Relaxed structures: PtO2 on MoSe2

In the stack, the two sheets are strained by up to about 3% to share a cell.

The stack (Mo12O26Pt13Se24), relaxed in r2SCAN+rVV10:
75
Lattice="11.3493 0 0 -5.6747 9.8288 0 0 0 22.2571" pbc="T T F"
Se 1.891 0 6.989
Se 7.567 0 6.988
Se -0.946 1.638 6.988
Se 4.729 1.638 6.988
Se 1.891 3.276 6.988
Se 7.566 3.276 6.987
Se -0.946 4.914 6.988
Se 4.729 4.914 6.988
Se -3.783 6.553 6.989
Se 1.892 6.553 6.988
Se -0.946 8.191 6.988
Se 4.729 8.191 6.989
Mo 0 0 8.662
Mo 2.836 1.637 8.66
Mo 8.513 1.639 8.658
Mo 0 3.277 8.66
Mo 5.673 3.276 8.657
Mo -2.837 4.917 8.659
Mo 2.836 4.914 8.659
Mo 0.001 6.552 8.659
Mo 5.674 6.553 8.661
Mo -2.837 8.191 8.661
Mo 2.839 8.19 8.66
Mo 0.001 9.827 8.658
Se 7.571 0.001 10.327
Se -0.943 1.643 10.331
Se 4.73 1.633 10.325
Se 1.891 3.275 10.332
Se 7.565 3.28 10.323
Se -0.946 4.918 10.332
Se 4.723 4.913 10.329
Se 1.892 6.552 10.333
Se 7.563 6.553 10.332
Se -0.943 8.187 10.332
Se 4.728 8.192 10.334
Se -3.782 9.827 10.335
O 9.911 0.671 13.378
O 1.619 1.432 13.375
O 4.675 2.19 13.384
O 7.732 2.939 13.386
O -0.562 3.695 13.378
O 2.494 4.457 13.377
O 5.553 5.212 13.38
O -2.742 5.965 13.378
O 0.309 6.722 13.376
O 3.364 7.478 13.375
O 6.422 8.235 13.373
O -1.875 8.993 13.377
O 1.178 9.746 13.383
Pt 0.31 0.17 14.306
Pt 3.364 0.926 14.308
Pt 6.421 1.682 14.313
Pt 9.478 2.437 14.31
Pt 1.184 3.194 14.307
Pt 4.239 3.952 14.31
Pt 7.295 4.707 14.311
Pt -0.998 5.462 14.308
Pt 2.056 6.219 14.308
Pt 5.112 6.976 14.306
Pt -3.183 7.731 14.306
Pt -0.127 8.485 14.309
Pt 2.929 9.241 14.308
O 5.11 0.421 15.24
O 8.168 1.177 15.24
O -0.124 1.934 15.239
O 2.929 2.691 15.239
O 5.985 3.447 15.24
O -2.308 4.202 15.24
O 0.748 4.958 15.239
O 3.802 5.717 15.239
O 6.857 6.472 15.239
O -1.437 7.225 15.239
O 1.618 7.982 15.239
O 4.675 8.739 15.238
O -3.619 9.494 15.238
